Relaxed structures from a DFT study of one added water molecule (whole or as two hydroxyls) in amorphous Ga-Zn oxide (Ga:Zn = 1:5)

They can include metastable forms and reference structures, such as a clean host or a free molecule. Learned potentials proposed many of the starting structures, and made any amorphous part.

A periodic cell (Ga12H2O79Zn60), relaxed in r2SCAN:
153
Lattice="12.4633 0 0 0 12.4633 0 0 0 12.4633" pbc="T T T"
O 7.307 3.239 0.116
O 2.287 4.466 0.116
O 7.275 7.085 0.439
O 6.387 0.024 0.613
O 3.016 11.874 0.761
Zn 0.54 4.957 0.945
O 0.252 9.195 0.935
O 5.16 9.588 0.878
O 3.277 6.999 1.041
Zn 11.98 7.373 1.023
Zn 7.22 9.039 1.018
Zn 10.787 9.851 1.135
O 4.646 2.578 1.181
Zn 2.757 2.85 1.177
O 11.924 3.401 1.163
O 10.088 7.901 1.22
Zn 7.425 1.551 1.279
Zn 9.985 3.773 1.422
Zn 4.873 11.571 1.422
Zn 10.282 0.405 1.547
Zn 6.252 5.951 1.645
O 12.229 0.618 1.873
Ga 4.283 8.324 1.877
Zn 1.736 0.22 1.974
O 9.268 1.982 2.035
Zn 1.475 9.529 2.266
O 0.479 6.336 2.417
O 10.437 11.113 2.579
Zn 2.403 6.343 2.688
O 1.972 2.029 2.759
Zn 0.027 2.409 2.755
O 10.042 5.099 2.838
Zn 5.409 3.031 2.929
O 5.572 7.489 2.875
O 7.862 9.327 2.851
Zn 9.616 6.988 2.962
O 6.127 4.789 3.128
O 2.908 8.611 3.068
O 6.903 1.68 3.171
O 1.356 11.156 3.255
O 4.717 11.433 3.38
Zn 12.033 11.902 3.498
Zn 9.529 9.784 3.722
O 3.03 5.021 3.903
Ga 6.985 8.11 3.898
Zn 5.606 0.591 4.016
Zn 8.683 1.99 3.962
O 11.3 2.722 4.182
O 8.109 6.738 4.214
Zn 12.273 6.87 4.236
O 10.781 8.14 4.151
Zn 2.95 11.233 4.315
Ga 10.508 4.361 4.452
Zn 4.787 5.435 4.544
Zn 2.713 2.108 4.554
O 4.63 2.255 4.585
Zn 7.493 4.963 4.613
Zn 3.162 8.102 4.967
Zn 5.466 10.497 5.035
O 8.866 3.689 5.111
O 1.527 7.05 5.164
O 11.939 0.149 5.331
Zn 1.755 4.988 5.397
O 2.617 0.286 5.523
O 11.587 5.422 5.508
O 6.707 9.07 5.529
O 3.643 9.901 5.606
O 9.645 10.226 5.643
O 8.889 0.918 5.697
O 1.454 3.06 5.735
O 4.625 7.048 5.68
Zn 10.18 12.023 5.731
O 5.82 12.253 5.813
Zn 12.087 2.216 5.87
O 6.01 4.479 5.885
Zn 10.582 8.37 6.082
Zn 5.564 2.664 6.325
Zn 0.986 12.242 6.448
Zn 4.155 0.311 6.698
Ga 5.813 7.924 6.738
Zn 7.414 0.208 6.841
Zn 9.037 2.643 6.831
Zn 8.316 9.615 6.961
Zn 1.253 7.25 7.072
O 10.94 3.062 7.313
O 12.053 8.215 7.306
O 4.096 2.077 7.534
O 7.187 2.091 7.516
Zn 2.149 2.539 7.469
Zn 11.759 4.953 7.45
O 1.411 5.31 7.461
Zn 3.205 9.931 7.49
Zn 5.781 5.257 7.567
O 6.909 6.787 7.632
O 9.34 8.149 7.676
O 1.45 10.944 7.804
O 0.751 1.239 7.922
O 7.397 11.003 7.9
O 5.138 8.958 8.135
O 2.423 8.304 8.278
O 4.322 11.529 8.262
Zn 0.612 9.398 8.482
O 4.306 5.681 8.585
Ga 2.621 5.102 8.844
Ga 5.872 10.555 8.776
Zn 11.678 2.111 8.899
Zn 8.208 6.97 8.99
Zn 10.834 7.718 8.954
H 3.905 11.972 9.09
O 11.494 5.822 9.18
Zn 4.011 7.541 9.16
Zn 1.425 12.354 9.158
O 2.433 3.34 9.333
O 10.622 0.525 9.388
Zn 6.965 2.049 9.448
Zn 3.98 2.086 9.509
O 3.153 0.399 10.045
O 8.777 2.853 9.996
O 12.376 8.601 10.066
O 7.462 5.47 10.192
H 2.463 9.091 10.249
O 7.701 0.38 10.436
O 2.306 6.079 10.408
Zn 0.529 6.815 10.41
Ga 9.35 1.188 10.549
O 5.466 2.688 10.48
O 9.326 7.66 10.462
O 12.086 3.088 10.59
O 5.699 10.648 10.585
Zn 11.165 4.807 10.852
O 0.809 11.763 10.949
Zn 11.343 11.982 10.882
Zn 1.525 3.404 11.041
O 4.628 7.48 11.001
Zn 9.394 9.399 11.142
O 2.564 9.572 11.086
Ga 8.212 4.123 11.2
Zn 6.249 6.486 11.256
Zn 4.466 9.394 11.501
Zn 0.56 9.78 11.53
Ga 6.973 11.598 11.589
Ga 2.359 0.118 11.684
O 10.91 10.349 11.724
Ga 3.436 5.995 11.964
O 12.196 6.108 12.026
O 10.4 0.904 12.082
O 9.637 4.843 12.148
O 1.663 1.767 12.23
Ga 5.493 3.324 12.207
O 8.027 10.204 12.168
Zn 12.087 1.948 12.327
O 5.116 5.155 12.33
Zn 9.176 6.797 12.291

A periodic cell (Ga12H2O79Zn60), relaxed in HSE06:
153
Lattice="12.4633 0 0 0 12.4633 0 0 0 12.4633" pbc="T T T"
O 7.302 3.241 0.108
O 2.283 4.466 0.112
O 7.274 7.078 0.443
O 6.384 0.017 0.607
O 3.009 11.893 0.755
Zn 0.537 4.959 0.937
O 0.26 9.188 0.933
O 5.144 9.585 0.875
O 3.293 6.983 1.038
Zn 11.981 7.369 1.022
Zn 7.213 9.035 1.029
Zn 10.797 9.839 1.135
O 4.65 2.591 1.173
Zn 2.761 2.844 1.164
O 11.917 3.404 1.159
O 10.092 7.894 1.223
Zn 7.415 1.551 1.277
Zn 9.981 3.774 1.427
Zn 4.864 11.567 1.417
Zn 10.296 0.407 1.547
Zn 6.244 5.954 1.656
O 12.23 0.617 1.893
Ga 4.283 8.314 1.869
Zn 1.73 0.227 1.974
O 9.263 1.97 2.033
Zn 1.476 9.532 2.269
O 0.479 6.331 2.415
O 10.448 11.105 2.58
Zn 0.029 2.412 2.745
Zn 2.401 6.352 2.692
O 1.976 2.036 2.754
O 10.032 5.097 2.845
Zn 5.412 3.035 2.927
O 5.589 7.509 2.858
O 7.871 9.321 2.858
Zn 9.614 6.988 2.974
O 6.12 4.795 3.141
O 2.904 8.584 3.053
O 6.896 1.681 3.165
O 1.367 11.155 3.252
O 4.72 11.44 3.377
Zn 12.042 11.893 3.503
Zn 9.535 9.791 3.729
O 3.029 5.034 3.916
Ga 6.987 8.113 3.901
Zn 5.601 0.597 4.023
Zn 8.671 1.986 3.958
O 11.312 2.736 4.18
O 8.101 6.74 4.222
Zn 12.272 6.864 4.237
O 10.781 8.139 4.157
Zn 2.957 11.24 4.316
Ga 10.504 4.359 4.451
Zn 2.712 2.11 4.551
O 4.631 2.259 4.586
Zn 7.488 4.965 4.624
Zn 4.784 5.424 4.567
Zn 3.165 8.103 4.959
Zn 5.462 10.503 5.036
O 8.865 3.686 5.104
O 1.524 7.058 5.165
O 11.94 0.146 5.337
Zn 1.756 4.991 5.404
O 2.616 0.287 5.523
O 11.576 5.42 5.505
O 6.705 9.075 5.525
O 3.641 9.903 5.6
O 8.887 0.912 5.697
O 1.461 3.059 5.742
O 4.642 7.065 5.66
O 9.649 10.234 5.65
Zn 10.187 12.028 5.752
O 5.819 12.257 5.814
Zn 12.091 2.227 5.864
O 6.011 4.483 5.91
Zn 10.583 8.383 6.089
Zn 5.559 2.669 6.33
Zn 0.987 12.251 6.456
Zn 4.154 0.309 6.698
Ga 5.813 7.933 6.73
Zn 7.408 0.211 6.844
Zn 9.033 2.639 6.819
Zn 8.321 9.623 6.965
Zn 1.247 7.246 7.069
O 10.94 3.058 7.312
O 12.054 8.219 7.306
O 4.096 2.07 7.533
O 7.188 2.088 7.525
Zn 2.15 2.532 7.475
Zn 11.751 4.95 7.45
O 1.404 5.31 7.466
Zn 3.203 9.929 7.484
Zn 5.815 5.269 7.597
O 6.906 6.815 7.643
O 9.342 8.159 7.686
O 1.451 10.942 7.801
O 0.757 1.233 7.935
O 7.39 11.003 7.904
O 5.133 8.965 8.123
O 2.42 8.302 8.271
O 4.322 11.529 8.265
O 4.288 5.69 8.545
Zn 0.623 9.388 8.476
Ga 2.619 5.106 8.838
Ga 5.867 10.552 8.772
Zn 11.673 2.097 8.894
Zn 8.22 6.97 8.992
Zn 10.841 7.726 8.958
Zn 4.015 7.537 9.147
H 3.91 11.969 9.086
O 11.485 5.828 9.178
Zn 1.442 12.339 9.159
O 2.443 3.348 9.33
O 10.616 0.516 9.393
Zn 6.977 2.036 9.46
Zn 3.979 2.083 9.507
O 8.779 2.844 10.014
O 3.158 0.395 10.05
O 12.385 8.603 10.066
O 7.459 5.467 10.191
H 2.46 9.073 10.257
O 7.712 0.371 10.449
O 2.306 6.069 10.406
Zn 0.526 6.811 10.407
O 5.467 2.682 10.477
O 9.324 7.669 10.468
Ga 9.355 1.182 10.556
O 12.088 3.095 10.579
O 5.702 10.644 10.576
Zn 11.161 4.811 10.85
O 0.811 11.764 10.949
Zn 11.347 11.976 10.888
Zn 1.527 3.408 11.032
O 4.626 7.475 10.988
Zn 9.381 9.41 11.143
O 2.567 9.566 11.079
Ga 8.209 4.124 11.199
Zn 6.247 6.48 11.27
Zn 4.469 9.386 11.493
Zn 0.563 9.779 11.53
Ga 6.966 11.592 11.588
Ga 2.354 0.126 11.68
O 10.902 10.348 11.727
Ga 3.433 5.988 11.96
O 12.194 6.107 12.022
O 10.414 0.901 12.078
O 9.63 4.841 12.142
O 1.658 1.771 12.221
Ga 5.493 3.324 12.197
O 8.007 10.195 12.166
Zn 12.082 1.971 12.312
O 5.108 5.148 12.315
Zn 9.174 6.798 12.291

A periodic cell (Ga12O78Zn60), relaxed in r2SCAN:
150
Lattice="12.4633 0 0 0 12.4633 0 0 0 12.4633" pbc="T T T"
O 7.277 3.26 0.131
O 2.177 4.37 0.127
O 7.271 7.044 0.483
O 6.413 0.014 0.625
O 2.97 11.807 0.837
O 5.184 9.58 0.898
Zn 0.484 4.937 0.988
O 3.264 6.921 0.999
O 0.203 9.165 0.955
Zn 11.928 7.335 1.059
Zn 7.249 9.03 1.112
O 4.623 2.572 1.153
Zn 2.731 2.793 1.196
O 11.869 3.391 1.205
O 10.044 7.91 1.235
Zn 10.724 9.836 1.188
Zn 7.418 1.569 1.282
Zn 4.862 11.561 1.413
Zn 9.944 3.784 1.451
Zn 10.292 0.407 1.569
Ga 4.269 8.266 1.799
Zn 6.56 6.052 1.921
Zn 1.707 0.196 2.041
O 12.209 0.591 1.964
O 9.26 1.979 2.027
Zn 1.464 9.531 2.264
O 0.443 6.329 2.447
O 10.408 11.104 2.617
Zn 2.375 6.368 2.709
O 1.953 2.019 2.789
Zn 0.014 2.397 2.777
Zn 5.39 3.053 2.889
O 10.028 5.126 2.855
O 5.569 7.56 2.88
O 7.866 9.358 2.91
Zn 9.595 7.012 2.993
O 2.873 8.515 2.992
O 6.898 1.722 3.164
O 6.116 4.788 3.194
O 1.314 11.107 3.298
O 4.708 11.459 3.368
Zn 12.008 11.884 3.563
Zn 9.518 9.812 3.807
O 3.004 5.03 3.917
Zn 5.58 0.627 3.98
Zn 8.68 2.009 3.966
Ga 6.932 8.178 3.97
O 8.001 6.721 4.1
O 11.261 2.728 4.177
O 10.733 8.139 4.217
Zn 12.247 6.888 4.275
Zn 2.941 11.255 4.306
Ga 10.506 4.379 4.463
Zn 2.71 2.122 4.577
O 4.621 2.301 4.562
Zn 4.749 5.395 4.61
Zn 7.469 4.969 4.716
Zn 3.177 8.069 4.918
O 8.874 3.717 5.144
Zn 5.446 10.543 5.068
O 1.515 7.057 5.167
O 11.926 0.179 5.373
Zn 1.716 4.988 5.403
O 2.579 0.302 5.491
O 11.613 5.4 5.528
O 3.634 9.865 5.51
O 6.695 9.109 5.587
O 8.9 0.941 5.68
O 4.663 7.068 5.657
O 9.627 10.251 5.72
Zn 12.091 2.227 5.84
O 1.444 3.064 5.762
Zn 10.18 12.041 5.787
O 5.814 12.32 5.77
O 5.987 4.482 5.943
Zn 10.558 8.422 6.159
Zn 5.574 2.65 6.315
Zn 0.972 12.283 6.503
Zn 4.118 0.313 6.688
Zn 7.404 0.246 6.803
Zn 9.088 2.643 6.843
Ga 5.803 7.928 6.79
Zn 1.236 7.231 7.071
Zn 8.267 9.691 7.065
O 11.002 3.013 7.337
O 12.022 8.163 7.368
Zn 3.154 9.896 7.385
O 4.118 2.097 7.519
O 7.236 2.122 7.504
Zn 2.176 2.561 7.498
Zn 11.793 4.907 7.486
O 1.415 5.296 7.497
Zn 5.791 5.258 7.637
O 6.952 6.765 7.594
O 9.305 8.225 7.745
O 1.362 10.878 7.754
O 7.291 11.093 7.901
O 0.938 1.162 8.032
O 4.087 11.482 8.094
O 2.405 8.293 8.232
O 5.173 8.961 8.184
Zn 0.634 9.348 8.54
O 4.304 5.77 8.59
Ga 5.656 10.725 8.659
Zn 11.827 2.009 8.879
Ga 2.654 5.122 8.87
Zn 8.172 6.986 9.016
Zn 10.807 7.681 8.977
Zn 2.006 12.161 9.033
O 11.484 5.792 9.211
Zn 3.951 7.629 9.21
O 10.707 0.484 9.395
Zn 7.064 2.015 9.422
O 2.513 3.364 9.367
Zn 4.049 2.021 9.484
O 8.856 2.853 10.025
O 12.385 8.546 10.114
O 7.469 5.462 10.209
O 3.173 0.518 10.262
O 7.817 0.388 10.441
O 5.559 2.579 10.448
O 2.324 6.132 10.427
Zn 0.501 6.733 10.42
O 9.324 7.656 10.484
O 5.614 10.902 10.496
Ga 9.46 1.188 10.552
O 12.093 3.052 10.582
Zn 11.151 4.75 10.867
Zn 11.519 11.986 10.853
Zn 1.545 3.24 11.014
O 4.741 7.614 10.966
O 0.945 11.472 10.966
Zn 9.303 9.418 11.126
Ga 8.207 4.104 11.208
Zn 6.188 6.386 11.292
Zn 5.266 9.318 11.435
Ga 6.958 11.684 11.539
Zn 0.243 9.72 11.573
Ga 2.3 0.073 11.767
O 10.767 10.415 11.763
O 4.966 5.034 12.031
Ga 3.305 5.813 12.007
O 7.74 10.044 11.996
O 10.473 0.845 12.09
Ga 5.473 3.264 12.146
O 12.161 6.085 12.054
O 9.626 4.83 12.167
O 1.555 1.694 12.319
Zn 9.167 6.779 12.281
Zn 12.04 1.984 12.352

A periodic cell (Ga12H2O79Zn60), relaxed in r2SCAN:
153
Lattice="12.4633 0 0 0 12.4633 0 0 0 12.4633" pbc="T T T"
O 7.267 3.237 0.128
O 2.165 4.338 0.132
O 7.233 6.937 0.532
O 6.479 12.419 0.639
O 0.158 9.161 0.931
O 5.207 9.563 0.88
O 2.992 11.838 0.852
Zn 0.475 4.923 0.971
O 3.362 6.84 1.014
Zn 11.933 7.326 1.078
Zn 7.271 8.985 1.059
Zn 10.618 9.798 1.058
O 4.639 2.581 1.203
Zn 2.738 2.749 1.188
O 11.849 3.397 1.234
Zn 7.42 1.544 1.312
O 10.041 7.871 1.297
Zn 4.882 11.533 1.41
Zn 9.92 3.779 1.463
Zn 10.291 0.424 1.638
Ga 4.293 8.258 1.787
O 12.22 0.591 1.99
Zn 1.712 0.176 2.073
O 9.247 1.985 2.065
Zn 6.581 6.046 2.072
Zn 1.422 9.49 2.256
O 0.518 6.301 2.42
O 10.399 11.081 2.526
Zn 2.455 6.318 2.722
O 1.97 2.019 2.804
Zn 0.031 2.393 2.795
Zn 5.417 3.088 2.934
O 10.027 5.127 2.87
O 5.574 7.579 2.914
O 7.833 9.328 2.87
O 2.866 8.486 2.956
Zn 9.613 7.017 3.063
O 6.895 1.718 3.189
O 1.297 11.068 3.296
O 6.138 4.795 3.365
O 4.704 11.475 3.365
Zn 11.979 11.849 3.562
Zn 9.468 9.858 3.709
Zn 5.539 0.66 3.993
Zn 8.683 1.962 4.016
O 3.063 5.058 4.023
Ga 6.925 8.194 4.015
O 10.893 8.189 4.071
O 11.27 2.717 4.188
O 8.022 6.748 4.178
Zn 12.307 6.818 4.226
Zn 2.934 11.252 4.29
Ga 10.509 4.359 4.471
Zn 2.733 2.159 4.59
O 4.651 2.378 4.638
Zn 4.786 5.367 4.83
Zn 7.49 5.004 4.881
Zn 3.196 8.063 4.897
Zn 5.442 10.542 5.079
O 8.887 3.7 5.179
O 1.515 7.094 5.209
O 11.908 0.137 5.353
O 2.582 0.318 5.463
Zn 1.736 5.002 5.46
O 11.625 5.396 5.517
O 3.631 9.866 5.49
O 4.73 7.135 5.648
O 6.722 9.129 5.639
O 9.573 10.113 5.635
O 8.963 0.876 5.712
Zn 12.099 2.18 5.838
O 1.442 3.07 5.778
O 5.799 12.323 5.751
Zn 10.9 8.701 5.915
Zn 10.231 11.936 6.071
O 6.084 4.606 6.236
Zn 5.585 2.762 6.405
Zn 0.969 12.276 6.467
Zn 4.12 0.335 6.661
Zn 7.391 0.27 6.757
Zn 9.12 2.605 6.858
Ga 5.822 7.923 6.854
Zn 1.201 7.249 7.105
Zn 8.251 9.74 7.083
O 11.03 3.003 7.349
O 11.909 8.165 7.356
Zn 3.155 9.872 7.367
O 4.127 2.094 7.535
O 7.262 2.123 7.52
Zn 2.188 2.563 7.504
Zn 11.799 4.908 7.475
O 1.438 5.317 7.525
O 7.147 6.944 7.682
O 1.383 10.868 7.707
O 7.226 11.161 7.887
O 10.755 11.214 7.879
O 0.943 1.161 8.019
Zn 6.153 5.271 8.09
O 4.04 11.507 8.079
O 5.131 8.995 8.187
H 10.213 10.441 8.214
O 2.36 8.305 8.254
O 4.375 5.841 8.487
Zn 0.567 9.407 8.516
O 9.299 9.085 8.618
H 10.718 11.968 8.583
Ga 5.615 10.772 8.659
Ga 2.756 5.141 8.841
Zn 11.895 2.074 8.905
Zn 10.763 7.716 9.032
Zn 2.049 12.145 8.98
O 11.461 5.823 9.18
Zn 3.927 7.65 9.232
Zn 8.111 7.094 9.26
Zn 7.085 1.916 9.423
O 2.56 3.389 9.364
O 10.798 0.566 9.542
Zn 4.053 1.988 9.49
O 8.852 2.837 10.03
O 7.265 5.315 10.06
O 12.387 8.51 10.064
O 3.119 0.522 10.266
O 2.365 6.135 10.413
Zn 0.525 6.704 10.388
O 7.894 0.331 10.453
O 5.582 2.434 10.479
O 5.574 10.969 10.492
Ga 9.474 1.223 10.644
O 12.1 3.103 10.603
O 9.322 7.457 10.637
Zn 9.194 9.451 10.64
Zn 11.116 4.797 10.858
O 4.83 7.63 10.93
Zn 1.566 3.231 10.993
O 0.918 11.429 11.022
Zn 11.516 11.972 11.035
Ga 8.151 4.086 11.178
Zn 6.165 6.327 11.369
Zn 5.412 9.315 11.399
Zn 0.178 9.663 11.541
Ga 6.981 11.642 11.528
O 10.647 10.326 11.637
Ga 2.275 0.043 11.776
O 7.674 9.904 11.836
O 4.915 4.932 11.905
Ga 3.288 5.754 12.011
O 12.166 6.091 12.042
Ga 5.466 3.192 12.147
O 9.574 4.791 12.146
O 10.482 0.86 12.165
O 1.549 1.689 12.31
Zn 12.054 2.016 12.371
Zn 9.17 6.742 12.42

A periodic cell (Ga12H2O79Zn60), relaxed in HSE06:
153
Lattice="12.4633 0 0 0 12.4633 0 0 0 12.4633" pbc="T T T"
O 7.257 3.239 0.134
O 2.154 4.333 0.138
O 7.24 6.944 0.541
O 6.476 12.411 0.638
O 2.985 11.841 0.841
O 0.179 9.156 0.923
O 5.194 9.554 0.881
Zn 0.462 4.92 0.967
O 3.36 6.837 1.006
Zn 11.945 7.329 1.073
Zn 7.266 8.991 1.056
Zn 10.639 9.789 1.059
O 4.638 2.589 1.195
Zn 2.739 2.743 1.184
O 11.843 3.392 1.234
Zn 7.407 1.541 1.315
O 10.054 7.867 1.293
Zn 4.875 11.528 1.411
Zn 9.919 3.772 1.474
Zn 10.3 0.419 1.634
Ga 4.293 8.244 1.784
O 12.22 0.588 1.997
Zn 1.708 0.179 2.065
O 9.242 1.968 2.069
Zn 6.611 6.067 2.103
Zn 1.437 9.497 2.251
O 0.512 6.293 2.419
O 10.411 11.073 2.527
Zn 2.445 6.323 2.72
O 1.972 2.016 2.8
Zn 0.03 2.388 2.788
Zn 5.414 3.085 2.934
O 10.022 5.119 2.88
O 5.577 7.592 2.913
O 2.87 8.473 2.949
O 7.837 9.334 2.868
Zn 9.627 7.013 3.06
O 6.886 1.714 3.188
O 1.311 11.07 3.289
O 6.138 4.789 3.36
O 4.706 11.476 3.365
Zn 11.993 11.844 3.561
Zn 9.468 9.867 3.711
Zn 5.536 0.658 4.002
Zn 8.67 1.953 4.014
O 3.068 5.07 4.022
Ga 6.931 8.205 4.006
O 8.003 6.741 4.132
O 10.893 8.181 4.078
O 11.291 2.731 4.194
Zn 12.308 6.809 4.231
Zn 2.94 11.249 4.296
Ga 10.509 4.354 4.473
Zn 2.728 2.143 4.589
O 4.645 2.369 4.634
Zn 4.795 5.38 4.809
Zn 7.492 4.993 4.864
Zn 3.207 8.059 4.897
Zn 5.441 10.546 5.084
O 8.888 3.694 5.17
O 1.521 7.088 5.204
O 11.914 0.136 5.351
O 2.583 0.309 5.469
Zn 1.756 4.999 5.466
O 11.603 5.403 5.521
O 3.634 9.861 5.492
O 6.728 9.13 5.625
O 9.579 10.119 5.636
O 8.958 0.87 5.713
O 4.746 7.138 5.652
Zn 12.106 2.191 5.843
O 1.454 3.07 5.783
O 5.797 12.325 5.756
Zn 10.898 8.706 5.916
Zn 10.24 11.943 6.071
O 6.082 4.594 6.217
Zn 5.577 2.756 6.401
Zn 0.969 12.275 6.474
Zn 4.118 0.329 6.672
Zn 7.385 0.276 6.763
Zn 9.113 2.602 6.846
Ga 5.84 7.937 6.843
Zn 1.206 7.241 7.097
Zn 8.274 9.759 7.104
O 11.024 3.004 7.349
O 11.919 8.163 7.348
Zn 3.154 9.883 7.369
O 4.126 2.089 7.537
O 7.261 2.122 7.529
Zn 2.19 2.556 7.51
Zn 11.786 4.914 7.474
O 1.436 5.315 7.529
O 7.15 6.945 7.682
O 1.383 10.87 7.713
O 7.222 11.162 7.887
O 10.745 11.232 7.881
O 0.935 1.165 8.021
Zn 6.116 5.295 8.038
O 4.048 11.499 8.084
O 2.368 8.303 8.24
O 5.147 8.994 8.177
H 10.222 10.447 8.217
O 4.355 5.836 8.485
Zn 0.584 9.388 8.502
O 9.339 9.119 8.622
H 10.705 11.979 8.581
Ga 5.618 10.766 8.658
Zn 11.876 2.067 8.904
Ga 2.742 5.141 8.851
Zn 10.773 7.733 9.036
Zn 2.018 12.151 8.994
O 11.45 5.827 9.18
Zn 3.941 7.65 9.216
Zn 8.1 7.03 9.281
Zn 7.091 1.923 9.437
O 2.559 3.391 9.366
O 10.781 0.566 9.546
Zn 4.051 1.989 9.494
O 8.848 2.839 10.057
O 7.265 5.322 10.1
O 12.406 8.513 10.065
O 3.117 0.519 10.264
O 2.355 6.122 10.42
Zn 0.516 6.703 10.391
O 7.894 0.337 10.471
O 5.578 2.444 10.48
O 5.585 10.966 10.487
O 12.098 3.104 10.6
O 9.322 7.463 10.624
Zn 9.195 9.455 10.637
Ga 9.471 1.224 10.655
Zn 11.109 4.798 10.856
O 4.837 7.642 10.916
Zn 1.56 3.231 10.992
O 0.915 11.443 11.014
Zn 11.502 11.965 11.028
Ga 8.149 4.089 11.199
Zn 6.145 6.329 11.401
Zn 5.391 9.327 11.405
Zn 0.187 9.673 11.536
Ga 6.98 11.64 11.53
O 10.659 10.32 11.64
Ga 2.274 0.046 11.77
O 7.682 9.915 11.841
O 4.896 4.929 11.904
Ga 3.272 5.742 12.015
O 12.162 6.087 12.041
Ga 5.463 3.198 12.144
O 10.488 0.858 12.163
O 9.572 4.793 12.154
O 1.547 1.684 12.305
Zn 12.052 2.025 12.364
Zn 9.172 6.751 12.409
